Relaxed surfaces of GaAgMgSe3 (P21)

Miller indices refer to the conventional cell with roughly a = 11.1 Å, b = 6.8 Å, c = 8.3 Å, beta = 100.8°. A slab's termination, or an adsorbate's site, needn't be the most stable one. Unless it was free, the lattice is the bulk crystal's, which may come from another functional.

A (101) slab (8 Ag, 8 Ga, 8 Mg and 24 Se atoms), relaxed in r2SCAN:
48
Lattice="6.8164 0 0 0 14.7923 0 0 0 26.188" pbc="T T F"
Se 2.723 12.75 7.105
Ag 0.412 13.573 7.751
Se 5.88 0.951 7.923
Se 2.716 9.066 8.246
Mg 3.656 14.676 8.418
Ag 0.267 9.388 8.9
Ga 3.254 11.316 8.932
Se 5.744 11.596 9.027
Se 2.588 5.313 9.177
Mg 0.188 5.256 9.873
Se 2.341 1.364 10.032
Se 5.745 7.422 10.023
Ga 3.293 7.478 9.952
Ga 6.741 1.18 10.11
Mg 3.372 3.54 10.878
Se 5.924 3.31 10.999
Se 2.357 12.104 11.052
Ga 6.731 12.177 11.142
Ag 3.421 14.464 11.783
Se 6.062 14.403 11.854
Se 2.47 8.006 12.158
Mg 6.715 8.282 12.245
Ag 3.376 10.41 12.822
Se 6.012 10.646 12.881
Se 2.604 3.991 13.307
Ag 6.784 4.227 13.366
Mg 3.307 6.355 13.943
Se 5.878 6.631 14.03
Se 2.654 0.234 14.334
Ag 0.013 0.173 14.405
Ga 3.322 2.46 15.046
Se 5.765 2.533 15.136
Se 2.516 11.327 15.189
Mg 6.781 11.097 15.31
Ga 3.333 13.457 16.078
Se 2.337 7.215 16.165
Ga 6.701 7.159 16.236
Se 5.749 13.273 16.156
Mg 3.596 9.381 16.315
Se 5.996 9.324 17.011
Se 2.335 3.042 17.161
Ga 6.663 3.321 17.256
Ag 3.676 5.25 17.288
Mg 0.247 14.754 17.77
Se 6.124 5.571 17.942
Se 2.472 13.686 18.265
Ag 3.821 1.065 18.437
Se 6.132 1.887 19.083

A (001) slab (8 Ag, 8 Ga, 8 Mg and 24 Se atoms), relaxed in r2SCAN with the first 20 atoms held:
48
Lattice="6.8164 0 0 0 10.7629 0 0 0 30.0309" pbc="T T F"
Mg 3.397 5.609 11.756
Se 5.966 5.734 11.93
Se 2.406 1.167 12.602
Ga 6.786 1.206 12.675
Ag 3.423 9.536 13.214
Se 6.067 9.731 13.246
Ga 6.809 4.931 14.033
Se 2.401 5.068 14.047
Ag 3.468 2.68 14.526
Se 6.105 2.658 14.504
Mg 0.003 8.77 15.505
Se 2.575 8.853 15.649
Se 5.983 6.344 15.812
Mg 3.411 6.426 15.956
Ag 0.06 1.753 16.935
Se 2.697 1.775 16.957
Se 5.809 10.129 17.414
Ga 3.401 10.266 17.428
Se 2.659 5.465 18.214
Ag 0.014 5.66 18.246
Se 6.086 4.604 7.228
Se 2.657 7.372 7.279
Mg 0.258 6.773 7.824
Mg 3.839 5.218 8.016
Se 2.797 0.314 8.584
Se 5.832 8.62 9.074
Ga 3.381 8.785 9.092
Ag 0.329 0.11 9.228
Ag 6.688 4.347 9.745
Se 2.613 3.99 9.897
Ga 3.371 1.731 10.459
Se 5.82 1.884 10.584
Se 2.559 7.982 11.216
Mg 6.797 8.117 11.405
Ga 3.388 3.222 18.779
Se 5.827 3.261 18.852
Se 2.522 9.448 19.5
Mg 6.778 9.739 19.782
Mg 3.339 7.08 20.116
Se 5.923 7.304 20.187
Ag 3.856 0.365 20.947
Se 2.421 2.614 20.897
Ga 6.748 2.552 20.978
Se 6.234 0.403 21.808
Ga 0.285 6.056 21.788
Ag 3.635 4.569 22.164
Se 2.362 6.796 22.47
Se 6.133 4.146 22.738

A (100) slab (4 Ag, 4 Ga, 4 Mg and 12 Se atoms), relaxed in r2SCAN with the first 8 atoms held:
24
Lattice="6.8164 0 0 0 8.4356 0 0 0 22.9008" pbc="T T F"
Se 6.067 7.753 10.63
Ga 3.401 3.528 10.837
Ag 3.423 7.687 10.817
Se 5.809 3.49 10.969
Se 2.575 1.529 11.916
Mg 6.805 5.651 11.903
Mg 0.003 1.373 11.972
Se 2.558 5.457 11.996
Se 6.376 1.1 6.923
Se 5.882 5.616 7.354
Ag 4.064 1.582 7.856
Ga 3.69 5.72 8.127
Se 2.489 7.718 8.198
Ga 6.794 7.685 8.292
Ag 6.564 3.192 8.423
Se 2.587 3.627 8.556
Se 6.017 1.308 14.44
Mg 3.345 1.52 14.43
Se 6.017 5.691 14.394
Mg 3.35 5.479 14.488
Ga 0.295 7.713 14.845
Ag 0.64 3.52 15.025
Se 2.498 7.726 15.491
Se 3.008 3.481 15.912

A (10-4) slab (20 Ag, 20 Ga, 20 Mg and 60 Se atoms), relaxed in r2SCAN with the first 24 atoms held:
120
Lattice="6.8164 0 0 0 42.3951 0 0 0 23.1659" pbc="T T F"
Se 5.983 14.497 11.417
Se 2.659 2.61 11.492
Ag 3.468 21.71 11.547
Se 6.105 21.693 11.521
Ga 6.809 24.014 11.504
Se 2.401 24.145 11.545
Se 2.406 31.158 11.472
Mg 3.397 35.679 11.513
Se 2.558 38.113 11.458
Ga 3.378 0.304 11.614
Ag 0.014 2.795 11.562
Se 5.809 7.34 11.621
Ag 0.06 9.775 11.619
Se 2.697 9.792 11.645
Mg 3.411 14.549 11.574
Mg 0.003 16.936 11.592
Ag 3.423 28.69 11.604
Ga 6.786 31.181 11.552
Se 5.814 0.328 11.694
Ga 3.401 7.471 11.662
Se 2.575 16.989 11.749
Se 6.067 28.875 11.673
Se 5.966 35.768 11.708
Mg 6.805 38.201 11.653
Se 2.413 10.323 6.89
Se 2.702 17.093 6.87
Se 6.089 35.668 6.875
Se 6.162 0.549 7.042
Se 2.436 3.092 7.223
Se 2.803 23.876 7.199
Se 5.772 28.466 7.228
Se 6.102 7.78 7.368
Se 6.095 14.518 7.401
Se 5.84 21.414 7.459
Se 2.706 31.13 7.479
Se 2.645 38.332 7.482
Ga 0.42 9.746 7.841
Mg 3.634 15.007 7.779
Mg 0.448 16.753 7.801
Mg 3.835 36.087 7.759
Ag 3.758 0.947 7.861
Ga 0.3 2.459 7.859
Ag 0.356 23.626 7.919
Mg 0.217 37.705 7.889
Ag 3.619 8.315 7.989
Ga 3.691 29.067 8.013
Ag 0.198 30.613 7.967
Ga 3.612 21.909 8.088
Ag 3.385 10.941 9.249
Se 5.985 3.983 9.337
Ag 3.342 17.751 9.295
Se 2.492 27.534 9.325
Ag 6.641 34.886 9.284
Ag 6.751 41.856 9.323
Mg 3.389 3.978 9.387
Mg 0.004 6.44 9.398
Se 6.076 11.134 9.449
Ga 0.041 13.428 9.396
Se 2.447 20.374 9.426
Mg 3.382 25.117 9.376
Se 2.585 34.519 9.359
Se 2.465 13.498 9.462
Se 6.061 18.232 9.521
Ga 6.807 20.549 9.489
Mg 6.719 27.684 9.485
Ga 3.417 39.326 9.532
Se 5.85 39.27 9.521
Se 2.596 6.47 9.63
Se 5.959 25.213 9.594
Ga 3.374 32.244 9.552
Se 5.824 32.266 9.61
Se 2.64 41.63 9.57
Se 6.004 25.016 13.536
Se 2.55 6.272 13.571
Se 2.653 13.253 13.645
Se 6.048 32.25 13.596
Ga 0.008 34.555 13.634
Se 2.442 34.611 13.645
Se 2.416 41.615 13.556
Ga 6.782 41.637 13.614
Mg 3.31 3.802 13.681
Ga 3.399 10.936 13.677
Se 5.855 11.112 13.74
Se 5.873 17.987 13.703
Se 2.667 20.351 13.717
Se 5.9 3.951 13.841
Mg 6.79 6.369 13.79
Ga 3.449 18.057 13.77
Mg 3.412 25.045 13.767
Se 2.577 27.502 13.829
Mg 6.798 27.507 13.779
Ag 3.342 32.025 13.843
Se 5.993 39.361 13.807
Ag 6.75 13.734 13.871
Ag 6.793 20.544 13.916
Ag 3.233 38.994 13.882
Ga 0.203 9.577 15.078
Ag 3.606 0.872 15.199
Ga 0.283 2.418 15.153
Ag 3.764 7.86 15.247
Ag 0.211 23.17 15.177
Ga 3.829 21.739 15.324
Ga 3.708 29.027 15.306
Ag 0.35 30.538 15.305
Mg 3.626 36.175 15.277
Mg 3.856 14.733 15.365
Mg 0.226 16.478 15.387
Mg 0.426 37.793 15.407
Se 6.115 0.355 15.687
Se 2.432 10.071 15.707
Se 6.054 35.548 15.684
Se 2.687 16.968 15.765
Se 2.693 23.706 15.798
Se 2.364 3.019 15.938
Se 5.845 28.393 15.943
Se 6.212 7.609 15.967
Se 2.754 30.936 16.124
Se 6.11 14.393 16.296
Se 5.822 21.162 16.276
Se 2.68 38.212 16.291
